Relaxed point defects in ScInP2O8 (I-4m2)

Each is one defect in a periodic cell, named by the atoms that it adds and removes. Nearby atoms may have rearranged, and its site needn't be the most stable one. Unless it was free, the lattice is the bulk crystal's, which may come from another functional.

Sc in place of one O atom (In8O63P16Sc9, charge -1), loosely relaxed in r2SCAN:
96
Lattice="6.6422 -6.6422 5.8467 6.6422 6.6422 5.8467 -6.6422 -6.6422 5.8467" pbc="T T T"
O 0.056 -1.226 2.052
O 1.149 -3.572 3.443
O -1.265 -3.45 3.462
Sc 1.619 -1.454 3.713
P -0.075 -3.487 4.395
In 3.276 0.342 4.505
O 3.405 -4.606 4.921
O -3.332 -4.479 4.894
O 3.252 -2.283 4.852
O 3.525 2.373 4.874
O 0.08 -2.176 5.214
O -0.076 -4.587 5.437
Sc 6.61 -0.033 5.838
P 3.323 -3.41 5.868
O -2.116 -6.66 6.289
O -4.536 -6.566 6.308
O 4.505 -6.733 6.355
O 2.091 -6.622 6.369
O 4.494 0.012 6.431
O 2.007 -0.012 6.67
O 4.494 -3.297 6.848
O -2.116 -3.217 6.795
O 2.139 -3.397 6.851
O 4.5 3.492 6.9
P -3.316 -6.593 7.267
P 3.308 -6.646 7.309
In 0.01 -3.337 7.34
In 6.646 -3.336 7.288
In 6.619 3.278 7.28
P 3.31 -0.011 7.412
O 6.406 -5.441 7.618
O 0.005 -7.826 7.788
O -0.015 -5.479 7.806
O -0.092 -1.2 7.767
O 6.641 -1.211 7.792
O 6.61 1.136 7.757
O -3.348 -7.87 8.104
O -3.215 -5.327 8.106
O 3.337 -5.426 8.242
O 3.274 -7.829 8.294
O 3.401 -1.223 8.366
O 3.389 1.211 8.361
Sc 3.3 -9.96 8.797
P 0.007 -6.654 8.792
P 6.697 -6.458 8.788
Sc 3.342 -3.324 8.792
P 6.636 -0.025 8.766
O -1.17 -9.927 9.255
O 1.221 -9.947 9.251
O 7.871 -3.358 9.255
O -1.185 -3.274 9.256
O 1.21 -3.324 9.275
O 5.461 -3.345 9.304
O 1.159 -0.041 9.717
O 7.815 0.009 9.747
O -1.152 -6.665 9.782
O 1.196 -6.648 9.763
O 5.453 -6.517 9.752
O 5.478 -0.021 9.767
P 0.023 -9.963 10.213
In 3.33 -6.63 10.215
P 0.005 -3.313 10.229
P 6.681 -3.341 10.233
In 9.951 0.017 10.215
In 3.312 0.003 10.256
O 3.304 -8.773 10.68
O 3.285 -4.503 10.686
O 3.302 -2.157 10.732
O 9.896 -2.014 10.731
O 0.021 -11.181 11.133
O 0.022 -8.78 11.198
O -0.035 -4.526 11.176
O 6.732 -4.533 11.199
O 0.018 -2.125 11.202
O 6.69 -2.136 11.19
P 3.323 -9.927 11.692
Sc 6.619 -6.642 11.696
P 3.312 -3.344 11.694
P 9.994 -3.157 11.735
Sc 6.632 -0.052 11.714
Sc 13.261 -0.007 11.674
O 2.07 -6.654 12.199
O 4.469 -6.673 12.159
O 4.527 -3.388 12.628
O 2.153 -9.912 12.682
O 2.146 -3.372 12.69
O 8.804 -3.306 12.686
P 3.286 -6.667 13.133
In 6.656 -3.341 13.15
O 6.551 -5.455 13.669
O 3.296 -7.86 14.103
O 3.317 -5.479 14.103
Sc 3.347 -9.918 14.583
P 6.607 -6.664 14.602
Sc 3.414 -3.383 14.567
O 5.453 -6.685 15.623

Sc in place of one O atom (In8O63P16Sc9, charge -3), loosely relaxed in r2SCAN:
96
Lattice="6.6422 -6.6422 5.8467 6.6422 6.6422 5.8467 -6.6422 -6.6422 5.8467" pbc="T T T"
O 0.21 -0.665 2.064
Sc -3.284 -3.333 2.939
Sc 1.438 -1.615 3.513
O -1.301 -3.536 3.631
O 1.266 -3.83 3.85
P -0.08 -3.583 4.507
In 3.107 0.218 4.48
O 3.205 -2.316 4.774
O -3.368 -4.5 4.907
O 3.464 2.284 4.864
O 3.565 -4.649 4.992
O 0.058 -2.206 5.261
O -0.228 -4.639 5.602
P 3.325 -3.402 5.831
Sc -0.01 -6.709 5.905
Sc 6.602 -6.564 5.885
Sc 6.586 0.049 5.86
O -2.109 -6.713 6.303
O -4.516 -6.542 6.26
O 4.494 -6.847 6.351
O 2.092 -6.66 6.36
O 4.46 -0.02 6.4
O 1.998 0.059 6.66
O 2.133 -3.43 6.809
O -2.155 -3.229 6.819
O 4.46 -3.141 6.832
O 4.469 3.449 6.877
P -3.324 -6.634 7.246
P 3.31 -6.682 7.302
In 6.633 -3.233 7.259
In 6.747 3.432 7.328
In 0.003 -3.332 7.365
P 3.303 0.005 7.402
O 6.124 -5.2 7.529
O 0.023 -7.822 7.817
O -0.067 -1.188 7.774
O 6.647 -1.208 7.786
O 6.582 1.108 7.782
O -0.015 -5.485 7.857
O -3.419 -7.928 8.047
O -3.241 -5.391 8.119
O 3.343 -5.439 8.188
O 3.256 -7.844 8.313
O 3.344 -1.208 8.357
O 3.422 1.211 8.359
Sc -3.3 -3.317 8.75
Sc 3.359 -3.326 8.742
P -0.006 -6.658 8.83
P 6.641 -6.027 8.841
P 6.628 -0.034 8.779
O -1.168 -9.881 9.236
O 1.239 -9.92 9.232
O -1.187 -3.278 9.239
O 1.23 -3.346 9.246
O 5.486 -3.254 9.329
O 7.903 -3.274 9.261
O 1.17 0.035 9.69
O -1.18 -6.686 9.796
O 1.189 -6.636 9.795
O 5.417 -6.474 9.796
O 5.472 -0.069 9.786
O 7.803 -0.016 9.769
P 0.029 -9.927 10.186
In 3.326 -6.651 10.219
P 0.02 -3.285 10.215
P 6.718 -3.309 10.236
In 3.308 -0.015 10.245
In 9.947 -0.017 10.231
O 3.481 -4.529 10.56
O 3.28 -8.788 10.697
O 3.336 -2.191 10.707
O 9.895 -2.08 10.706
O 0.037 -11.152 11.079
O -0.034 -4.507 11.128
O 0.052 -2.033 11.066
O 0.043 -8.743 11.175
O 6.766 -4.498 11.212
O 6.744 -2.114 11.21
P 3.459 -3.415 11.623
P 3.3 -9.948 11.699
Sc 6.613 -6.655 11.653
P 9.978 -3.224 11.72
O 4.474 -6.709 12.189
O 2.08 -6.647 12.204
O 2.334 -3.643 12.585
O 4.657 -3.374 12.573
O 2.131 -9.943 12.687
O 8.79 -3.339 12.684
P 3.285 -6.701 13.151
In 6.697 -3.34 13.158
O 6.514 -5.454 13.651
O 3.265 -7.901 14.106
O 3.339 -5.538 14.147
Sc 3.371 -3.446 14.525
P 6.602 -6.644 14.607
O 5.446 -6.671 15.617

Sc in place of one O atom (In8O63P16Sc9, charge +2, atomic moments summing to 0.8 μB), loosely relaxed in r2SCAN:
96
Lattice="6.6422 -6.6422 5.8467 6.6422 6.6422 5.8467 -6.6422 -6.6422 5.8467" pbc="T T T"
O 0.175 -1.197 2.264
O -1.21 -3.423 3.386
O 1.223 -3.439 3.471
Sc 1.666 -1.38 3.938
P -0.064 -3.433 4.374
In 3.643 0.337 4.407
O 3.331 -2.238 4.845
O 3.418 -4.569 4.854
O -3.286 -4.524 4.856
O 3.327 2.297 4.857
O 0.069 -2.096 5.186
O -0.083 -4.532 5.408
P -3.302 -3.339 5.834
P 3.345 -3.411 5.857
O -4.553 -6.616 6.324
O 2.023 -0.09 6.251
O -2.131 -6.747 6.362
O 4.555 -6.708 6.381
O 2.135 -6.63 6.353
O 4.482 0.006 6.375
O 2.13 -3.4 6.789
O -2.121 -3.283 6.823
O 4.501 -3.329 6.845
O 4.499 3.387 6.851
P -3.352 -6.663 7.278
P 3.339 -6.649 7.319
In 6.646 -3.309 7.302
P 3.215 -0.041 7.265
In 6.634 3.294 7.275
In 0.001 -3.329 7.353
O 6.523 -5.447 7.722
O 0.076 -7.815 7.77
O 0.014 -5.465 7.788
O -0.043 -1.166 7.752
O 6.624 -1.178 7.79
O 6.631 1.169 7.766
O -3.462 -7.897 8.231
O -3.279 -5.436 8.21
O 3.234 -1.234 8.232
O 3.17 1.177 8.203
O 3.324 -7.843 8.292
O 3.337 -5.432 8.255
P 0.094 -6.644 8.754
Sc 3.32 -3.347 8.78
P 6.607 0.004 8.77
P 6.63 -6.448 8.891
O -1.161 -9.931 9.245
O 1.225 -9.965 9.268
O -1.215 -3.289 9.287
O 1.187 -3.3 9.275
O 5.432 -3.327 9.292
O 7.837 -3.324 9.253
O 5.42 0.014 9.742
O -1.059 -6.701 9.763
O 1.241 -6.627 9.757
O 5.402 -6.487 9.831
O 1.141 -0.031 9.758
O 7.774 0.03 9.771
P 0.03 -9.964 10.229
In 3.308 -6.657 10.225
P -0.009 -3.309 10.245
P 6.645 -3.301 10.227
In 3.291 -0.019 10.2
In 9.926 -0.008 10.256
O 3.34 -8.81 10.687
O 3.298 -4.514 10.705
O 3.296 -2.159 10.709
O 9.95 -2.059 10.709
O -0.008 -11.176 11.163
O 0.025 -8.773 11.201
O -0.032 -4.532 11.18
O 6.693 -4.492 11.216
O 0.008 -2.124 11.245
O 6.65 -2.101 11.184
Sc -0.022 -13.257 11.67
Sc 0.034 -6.668 11.721
P 3.309 -3.339 11.685
P 9.967 -3.2 11.718
Sc 6.631 -0.026 11.7
Sc 6.485 -6.504 11.803
O 2.087 -6.667 12.199
O 4.475 -6.676 12.216
O 2.16 -9.984 12.665
O 2.16 -3.37 12.711
O 4.515 -3.357 12.657
O 8.791 -3.246 12.691
In 6.683 -3.284 13.149
P 3.269 -6.687 13.164
O 6.594 -5.453 13.664
O 3.261 -7.871 14.126
O 3.303 -5.488 14.124
Sc 3.305 -9.917 14.586
P 6.608 -6.661 14.628
Sc 3.487 -3.492 14.552
Sc 9.941 -3.33 14.614
O 5.434 -6.673 15.609

Sc in place of one O atom (In8O63P16Sc9, charge +4, atomic moments summing to 0.8 μB), loosely relaxed in r2SCAN:
96
Lattice="6.6422 -6.6422 5.8467 6.6422 6.6422 5.8467 -6.6422 -6.6422 5.8467" pbc="T T T"
O 0.281 -1.071 1.728
P 0.06 0.028 2.855
O 1.176 -3.246 3.349
O -1.221 -3.264 3.426
O 1.166 0.001 3.908
P 0.006 -3.275 4.371
In 3.147 0.071 4.58
O 3.31 -2.104 4.791
O 3.335 -4.465 4.856
O -3.378 -4.443 4.877
O 3.368 2.161 4.879
O 0.04 -4.496 5.294
O 0.004 -2.089 5.359
Sc 6.23 -6.298 5.807
P 3.314 -3.262 5.827
Sc -0.017 -0.019 5.902
Sc 6.706 -0.013 5.96
O 2.118 -6.606 6.266
O 4.508 -0.016 6.346
O 4.449 -6.702 6.445
O 2.094 -0.014 6.449
O -1.93 -6.485 6.463
O 4.488 -3.278 6.819
O 2.147 -3.241 6.822
O -2.15 -3.359 6.865
O 4.448 3.413 6.873
P 3.203 -6.631 7.34
In 0.008 -3.308 7.29
In 6.645 -3.259 7.329
In 6.478 3.203 7.349
P 3.336 -0.006 7.37
O 0.223 -7.847 7.644
O 0.171 -5.45 7.705
O 6.693 -5.413 7.731
P -2.595 -6.624 7.797
O 6.655 -1.178 7.794
O 6.663 1.152 7.806
O -3.444 -7.896 7.88
O 0.038 -1.206 7.897
O 3.127 -7.822 8.304
O -3.405 -5.468 8.322
O 3.209 -5.427 8.272
O 3.366 1.229 8.287
O 3.344 -1.181 8.358
P 0.084 -6.673 8.583
Sc 3.338 -3.331 8.724
Sc 3.27 -9.923 8.797
Sc 9.949 -3.293 8.789
P 6.662 -0.021 8.788
Sc 9.971 3.236 8.804
P 0.014 -0.037 8.873
O -1.499 -6.778 9.014
O -1.215 -9.856 9.222
O 5.439 -3.357 9.245
O 1.19 -9.862 9.302
O -1.18 -3.367 9.254
O 1.247 -3.419 9.344
O 7.847 -3.362 9.287
O 5.465 -6.769 9.557
O 7.843 -0.035 9.745
O 0.915 -6.657 9.825
O 5.51 -0.006 9.785
O 1.091 -0.092 10.033
P -0.039 -9.827 10.207
In 3.349 -6.709 10.223
P -0.002 -3.44 10.225
P 6.631 -3.369 10.228
In 9.91 -0.021 10.205
In 3.464 0.167 10.23
O 3.354 -8.765 10.737
O 3.452 -4.641 10.652
O 9.94 -2.136 10.705
O 3.406 -2.267 10.828
O -0.061 -11.034 11.174
O -0.096 -8.655 11.188
O -0.125 -4.621 11.204
O 6.618 -4.591 11.181
O 0.042 -2.233 11.235
O 6.606 -2.171 11.187
Sc 6.746 -0.01 11.608
P 3.314 -9.932 11.734
P 3.469 -3.56 11.692
P 9.94 -3.298 11.705
Sc 1.855 -1.453 11.988
O 2.163 -6.652 12.164
O 4.573 -6.643 12.227
O 2.175 -3.451 12.582
O 2.128 -9.916 12.703
O 4.557 -3.543 12.737
O 8.769 -3.359 12.681
In 6.687 -3.381 13.145
P 3.349 -6.664 13.158
O 6.769 -5.491 13.77
O 3.336 -7.862 14.11
O 3.283 -5.466 14.128
O 5.39 -6.603 15.61

Sc in place of one O atom (In8O63P16Sc9, charge -2, atomic moments summing to 0.8 μB), loosely relaxed in r2SCAN:
96
Lattice="6.6422 -6.6422 5.8467 6.6422 6.6422 5.8467 -6.6422 -6.6422 5.8467" pbc="T T T"
O 0.199 -0.652 2.048
Sc -3.283 -3.336 2.941
Sc 1.441 -1.678 3.405
O -1.297 -3.518 3.626
O 1.252 -3.814 3.826
P -0.084 -3.566 4.509
In 3.1 0.182 4.484
O 3.211 -2.32 4.742
O -3.359 -4.503 4.907
O 3.444 2.256 4.859
O 3.555 -4.643 4.963
O 0.089 -2.163 5.217
O -0.22 -4.612 5.607
P 3.325 -3.399 5.818
Sc -0.01 -6.695 5.911
Sc 6.601 -6.569 5.864
Sc 6.587 0.05 5.859
O 4.497 -6.836 6.349
O -2.111 -6.711 6.318
O -4.52 -6.541 6.256
O 2.094 -6.657 6.365
O 4.439 -0.027 6.387
O 1.985 0.06 6.661
O 2.132 -3.426 6.793
O -2.152 -3.239 6.825
O 4.46 -3.141 6.816
O 4.469 3.424 6.868
P -3.332 -6.631 7.245
P 3.313 -6.682 7.305
In 6.634 -3.212 7.261
In 6.72 3.403 7.301
In 0.006 -3.331 7.368
P 3.293 0.003 7.405
O 6.108 -5.177 7.546
O 0.017 -7.817 7.823
O -0.071 -1.181 7.765
O 6.643 -1.192 7.787
O 6.575 1.12 7.779
O -0.025 -5.481 7.858
O -3.437 -7.928 8.055
O -3.269 -5.41 8.148
O 3.349 -5.443 8.201
O 3.266 -7.846 8.314
O 3.335 -1.211 8.358
O 3.417 1.208 8.358
Sc 3.359 -3.329 8.746
P -0.017 -6.652 8.835
P 6.626 -6.008 8.81
Sc -3.304 -3.326 8.754
P 6.625 -0.019 8.782
O -1.147 -9.891 9.24
O 1.249 -9.927 9.235
O -1.188 -3.277 9.241
O 1.23 -3.341 9.242
O 7.89 -3.279 9.262
O 5.478 -3.248 9.336
O 1.167 0.038 9.687
O -1.198 -6.681 9.799
O 1.176 -6.629 9.802
O 5.459 -6.485 9.811
O 5.471 -0.054 9.792
O 7.802 0 9.769
P 0.048 -9.932 10.196
In 3.328 -6.657 10.218
P 0.021 -3.28 10.212
P 6.709 -3.297 10.242
In 3.313 -0.017 10.248
In 9.94 -0.032 10.239
O 3.48 -4.536 10.581
O 3.284 -8.789 10.703
O 3.331 -2.196 10.722
O 9.897 -2.098 10.704
O 0.047 -11.154 11.092
O -0.029 -4.497 11.134
O 0.053 -2.028 11.066
O 0.051 -8.742 11.175
O 6.753 -4.492 11.218
O 6.744 -2.105 11.214
P 3.457 -3.418 11.64
P 3.303 -9.952 11.702
Sc 6.608 -6.6 11.71
P 9.974 -3.247 11.714
O 4.493 -6.716 12.191
O 2.095 -6.648 12.204
O 2.344 -3.639 12.624
O 4.661 -3.374 12.592
O 2.133 -9.952 12.693
O 8.792 -3.35 12.685
P 3.296 -6.713 13.15
In 6.71 -3.316 13.16
O 6.507 -5.459 13.638
O 3.269 -7.909 14.107
O 3.362 -5.551 14.149
Sc 3.45 -3.498 14.531
P 6.599 -6.645 14.61
O 5.443 -6.668 15.617

Sc in place of one P atom (In8O64P15Sc9, charge -2), relaxed in r2SCAN:
96
Lattice="6.6422 -6.6422 5.8467 6.6422 6.6422 5.8467 -6.6422 -6.6422 5.8467" pbc="T T T"
Sc -0.001 -0.013 0.039
O -0.001 -1.195 1.943
P -0.001 -0.014 2.933
O -1.193 -3.324 3.399
O 1.191 -3.323 3.399
O 1.181 -0.005 3.9
P -0.001 -3.323 4.376
In 3.304 0.016 4.385
O -3.238 -4.503 4.774
O 3.237 -4.503 4.774
O 3.235 -2.14 4.773
O 3.327 2.138 4.869
O -0.002 -4.523 5.329
O -0.001 -2.123 5.329
P -3.264 -3.321 5.756
P 3.263 -3.321 5.756
P 3.333 3.32 5.836
Sc -0.001 -6.654 5.938
Sc 6.642 0.009 5.887
O -2.125 -6.611 6.342
O 2.124 -6.611 6.343
O 2.124 -0.032 6.343
O -4.521 -6.628 6.361
O 4.519 -6.628 6.36
O 4.52 -0.018 6.361
O 4.47 -3.32 6.653
O -2.11 -3.322 6.771
O 2.109 -3.322 6.77
O 4.513 3.322 6.827
P -3.313 -6.635 7.308
P 3.312 -6.635 7.308
In -0.001 -3.322 7.308
In 6.642 -3.323 7.294
P 3.312 -0.009 7.308
In 6.642 3.319 7.308
O 6.642 -5.5 7.773
O 0 -5.432 7.846
O 0 -1.213 7.845
O 6.643 -1.147 7.774
O 6.642 1.191 7.789
O -0.002 -7.793 7.963
O -3.306 -7.843 8.255
O 3.303 -7.842 8.255
O -3.29 -5.447 8.273
O 3.289 -5.447 8.273
O 3.287 -1.198 8.273
O 3.305 1.198 8.255
Sc 3.331 -3.322 8.678
Sc 3.331 3.32 8.73
P 6.642 0.01 8.779
P -0.001 -6.586 8.86
O 5.228 -3.323 8.946
O 8.055 -3.326 8.947
P 0 -0.059 8.86
O -1.212 -9.965 9.28
O 1.21 -9.964 9.28
O -1.2 -3.322 9.286
O 1.2 -3.322 9.287
O 5.46 -6.647 9.746
O 5.46 0.001 9.745
O 7.823 0.004 9.747
O -1.182 -6.559 9.843
O 1.18 -6.559 9.842
O 1.181 -0.086 9.842
P -0.001 -9.964 10.231
In 3.337 -6.626 10.232
P -0.001 -3.322 10.24
Sc 6.641 -3.322 10.231
In 3.337 -0.017 10.231
In 9.946 -0.018 10.231
O 3.407 -8.782 10.62
O 3.318 -4.503 10.716
O 3.319 -2.14 10.716
O 9.965 -2.141 10.716
O -0.001 -11.175 11.183
O -0.001 -8.754 11.182
O -0.001 -4.515 11.217
O -0.001 -2.13 11.217
O 6.64 -4.736 11.516
O 6.643 -1.909 11.517
P 3.309 -3.322 11.683
Sc 6.642 -6.633 11.785
O 2.122 -6.659 12.207
O 4.517 -6.675 12.19
O 2.171 -9.962 12.5
O 2.128 -3.321 12.673
O 4.465 -3.322 12.689
O 8.818 -3.324 12.688
P 3.329 -6.652 13.155
In 6.642 -3.323 13.169
O 6.642 -5.494 13.81
O 3.351 -7.84 14.12
O 3.337 -5.444 14.102
Sc 3.31 -9.964 14.524
Sc 3.31 -3.322 14.576
O 5.46 -6.729 15.689

Sc in place of one P atom (In8O64P15Sc9, charge -1, atomic moments summing to 0.8 μB), relaxed in r2SCAN:
96
Lattice="6.6422 -6.6422 5.8467 6.6422 6.6422 5.8467 -6.6422 -6.6422 5.8467" pbc="T T T"
Sc -0.001 -0.014 0.041
O -0.001 -1.185 1.949
P -0.001 -0.009 2.942
O -1.194 -3.323 3.395
O 1.192 -3.323 3.395
O 1.18 -0.002 3.912
P -0.001 -3.323 4.369
In 3.309 0.01 4.384
O -3.238 -4.502 4.776
O 3.238 -4.502 4.777
O 3.237 -2.141 4.776
O 3.322 2.139 4.857
O -0.002 -4.52 5.328
O -0.001 -2.126 5.327
P -3.265 -3.321 5.757
P 3.265 -3.321 5.758
P 3.329 3.32 5.827
Sc -0.001 -6.609 5.944
Sc -0.001 -0.035 5.942
Sc 6.641 0.01 5.887
O -2.121 -6.614 6.345
O 2.119 -6.613 6.345
O 2.119 -0.03 6.345
O -4.521 -6.625 6.361
O 4.519 -6.625 6.36
O 4.519 -0.021 6.361
O 4.467 -3.32 6.666
O -2.108 -3.322 6.773
O 2.107 -3.322 6.773
O 4.503 3.321 6.821
P -3.313 -6.635 7.308
P 3.312 -6.635 7.308
In -0.001 -3.322 7.308
In 6.643 -3.325 7.267
P 3.312 -0.01 7.308
In 6.642 3.319 7.308
O 6.641 -5.483 7.793
O 0 -5.43 7.843
O 0 -1.215 7.842
O 6.642 -1.165 7.795
O 6.641 1.18 7.794
O -0.001 -7.79 7.951
O -3.303 -7.842 8.255
O 3.301 -7.842 8.255
O -3.292 -5.443 8.271
O 3.291 -5.442 8.271
O 3.29 -1.203 8.27
O 3.303 1.197 8.256
Sc -3.288 -3.323 8.673
Sc 3.286 -3.322 8.673
Sc 3.333 3.32 8.728
P 6.641 0.005 8.789
P -0.001 -6.588 8.858
O 8.058 -3.326 8.95
P 0 -0.057 8.858
O 5.227 -3.324 8.951
O -1.211 -9.965 9.279
O 1.209 -9.964 9.279
O -1.198 -3.322 9.288
O 1.197 -3.322 9.288
O -1.181 -6.56 9.84
O 1.18 -6.56 9.84
O 5.461 -6.644 9.759
O 1.18 -0.085 9.84
O 5.46 -0.002 9.758
O 7.822 0 9.759
P -0.001 -9.965 10.231
In 3.332 -6.632 10.231
P -0.001 -3.322 10.247
Sc 6.645 -3.319 10.232
In 3.332 -0.012 10.232
In 9.952 -0.012 10.231
O 3.406 -8.783 10.623
O 3.321 -4.502 10.703
O 3.321 -2.141 10.703
O 9.963 -2.142 10.704
O -0.001 -11.175 11.183
O -0.001 -8.755 11.184
O -0.001 -4.516 11.221
O -0.001 -2.13 11.221
O 6.641 -4.737 11.511
O 6.643 -1.906 11.513
P 3.314 -3.322 11.674
O 2.122 -6.662 12.207
O 4.522 -6.672 12.193
O 2.175 -9.963 12.511
O 2.138 -3.322 12.667
O 4.483 -3.322 12.669
O 8.8 -3.323 12.668
P 3.329 -6.652 13.155
In 6.641 -3.322 13.195
O 6.642 -5.498 13.797
O 3.348 -7.845 14.117
O 3.339 -5.445 14.102
Sc 3.309 -3.322 14.575
O 5.461 -6.728 15.686

P in place of one O atom (In8O63P17Sc8, charge +1), loosely relaxed in r2SCAN:
96
Lattice="6.6422 -6.6422 5.8467 6.6422 6.6422 5.8467 -6.6422 -6.6422 5.8467" pbc="T T T"
O 0.096 -1.135 1.861
P 0.018 0.017 2.883
O 1.153 -3.331 3.397
O -1.266 -3.376 3.459
O 1.196 0.066 3.867
P -0.033 -3.339 4.386
In 3.335 0.012 4.404
O 3.305 -4.482 4.817
O 3.29 -2.137 4.848
O 3.318 2.171 4.902
O -3.588 -4.592 5.264
O -0.008 -2.128 5.325
O -0.005 -4.529 5.364
P 3.296 -3.322 5.826
P -4.379 -5.934 5.984
O 4.497 -6.666 6.348
O 2.142 -6.632 6.331
O 2.093 0.027 6.33
O 4.51 0.036 6.303
O -1.777 -6.678 6.546
O 2.13 -3.358 6.819
O 4.469 -3.352 6.813
O -2.164 -3.246 6.884
O 4.487 3.342 6.87
P 3.314 -6.668 7.316
In 0.004 -3.337 7.315
In 6.583 -3.307 7.323
P 3.308 0.013 7.259
In 6.639 3.331 7.306
P -2.982 -6.51 7.422
O -0.105 -1.192 7.693
O 0.197 -7.847 7.817
O 0.14 -5.466 7.841
O 6.552 -5.434 7.777
O 6.604 -1.173 7.772
O 6.636 1.181 7.77
O 3.34 -1.261 8.14
O -3.343 -7.76 8.229
O 3.305 -7.874 8.266
O 3.33 -5.477 8.277
O 3.331 1.169 8.283
O -2.997 -5.357 8.439
Sc 3.307 -3.43 8.744
P 6.649 0.004 8.749
P 0.101 -6.668 8.79
Sc 9.945 3.331 8.753
Sc 9.977 -3.254 8.888
O -1.214 -9.903 9.241
O 1.198 -10.044 9.29
O -1.185 -3.286 9.279
O 1.22 -3.303 9.275
O 5.425 -3.311 9.266
O 7.839 -3.331 9.307
O 1.089 -0.064 9.63
O -1.101 -6.72 9.747
O 5.483 -6.724 9.72
O 7.831 -0.003 9.728
O 1.242 -6.652 9.822
O 5.502 0.001 9.769
In 3.44 -0.31 10.048
P -0.027 -9.96 10.22
In 3.349 -6.707 10.24
P 0.016 -3.312 10.234
P 6.625 -3.33 10.24
In 9.929 0.035 10.212
O 3.282 -8.891 10.688
O 3.314 -4.611 10.737
O 3.356 -2.306 10.668
O 9.954 -2.116 10.756
O -0.113 -11.164 11.168
O 0.019 -8.776 11.2
O 0.001 -4.515 11.191
O 6.59 -4.538 11.185
O 0.007 -2.11 11.198
O 6.629 -2.132 11.209
Sc 6.615 -6.653 11.648
Sc 13.087 0.006 11.578
Sc 0.016 -6.646 11.68
P 3.324 -3.428 11.703
P 9.956 -3.304 11.726
Sc 6.758 -0.013 11.701
P 3.25 -9.849 11.856
O 2.092 -6.711 12.223
O 4.486 -6.698 12.163
O 4.485 -3.354 12.697
O 2.142 -3.335 12.674
O 8.779 -3.329 12.711
O 2.098 -9.797 12.84
P 3.304 -6.648 13.155
In 6.623 -3.329 13.152
O 6.537 -5.479 13.563
O 3.307 -5.418 14.074
O 3.336 -7.816 14.158
P 6.551 -6.666 14.534
Sc 9.93 -3.337 14.569
O 5.378 -6.65 15.54

P in place of one O atom (In8O63P17Sc8, charge +3), loosely relaxed in r2SCAN:
96
Lattice="6.6422 -6.6422 5.8467 6.6422 6.6422 5.8467 -6.6422 -6.6422 5.8467" pbc="T T T"
O -0.4 -1.266 1.676
P -0.158 -0.175 2.71
O -1.1 -3.27 3.371
O 1.28 -2.707 3.515
P 1.663 -1.088 3.512
P -0.054 -3.172 4.446
In 3.546 0.153 4.628
O 3.265 -4.493 4.827
O 3.544 -2.167 4.824
O -3.232 -4.517 4.86
O 3.279 2.202 4.853
O 0.171 -4.418 5.251
O -0.073 -1.988 5.397
P -3.272 -3.345 5.849
P 3.38 -3.322 5.837
O -4.618 -6.516 6.278
O 4.455 -6.528 6.302
O 2.072 -6.651 6.388
O 2.125 0.015 6.415
O -2.207 -6.77 6.497
O 4.562 0.05 6.476
O -2.097 -3.373 6.844
O 4.526 -3.394 6.847
O 2.178 -3.226 6.785
O 4.474 3.268 6.847
In 6.581 3.238 7.163
P -3.479 -6.576 7.27
P 3.295 -6.615 7.314
In 0.045 -3.343 7.33
In 6.663 -3.321 7.311
P 3.311 0.01 7.399
O -0.038 -5.497 7.737
O 0.009 -7.845 7.767
O 6.688 -5.549 7.771
O -0.029 -1.172 7.797
O 6.62 -1.154 7.811
O 6.726 1.21 7.862
O -3.844 -7.921 8.164
O 3.378 -7.825 8.269
O 3.305 -5.433 8.3
O 3.334 -1.205 8.334
O 3.295 1.213 8.343
O -3.465 -5.538 8.381
P 0.008 -6.662 8.742
Sc 3.318 -9.961 8.785
Sc 3.336 -3.336 8.784
P 6.641 0.006 8.815
O -1.13 -9.985 9.245
O -1.21 -3.38 9.241
O 1.206 -3.408 9.216
O 7.846 -3.319 9.241
O 1.254 -9.968 9.295
O 5.444 -3.375 9.269
O -1.171 -6.702 9.73
O 1.173 -6.65 9.734
O 5.593 -6.697 9.772
O 7.809 -0.051 9.814
O 1.147 0.004 9.754
O 5.467 0.033 9.819
P 0.054 -9.97 10.245
In 3.304 -6.655 10.222
P 0.004 -3.378 10.178
P 6.652 -3.361 10.215
In 3.305 -0.02 10.248
In 9.915 -0.018 10.257
O 3.387 -8.803 10.712
O 3.334 -4.523 10.724
O 9.985 -2.118 10.725
O 3.241 -2.166 10.762
O -0.021 -4.584 11.15
O 0.035 -2.167 11.113
O 0.006 -11.168 11.201
O 0.026 -8.768 11.205
O 6.723 -4.586 11.156
O 6.624 -2.175 11.2
Sc 0.058 -6.687 11.716
P 3.282 -3.36 11.72
P 9.947 -3.284 11.712
Sc 6.656 -0.066 11.708
Sc 6.554 -6.571 11.857
O 2.113 -6.678 12.19
O 4.501 -6.642 12.194
O 2.186 -10.002 12.674
O 2.125 -3.444 12.743
O 4.483 -3.323 12.705
O 8.782 -3.283 12.703
In 6.681 -3.312 13.146
P 3.301 -6.691 13.157
O 6.6 -5.455 13.652
O 3.313 -7.886 14.107
O 3.305 -5.5 14.139
Sc 3.325 -9.942 14.613
P 6.616 -6.646 14.632
Sc 3.514 -3.506 14.612
O 5.423 -6.642 15.594
Sc 6.547 -6.639 17.423
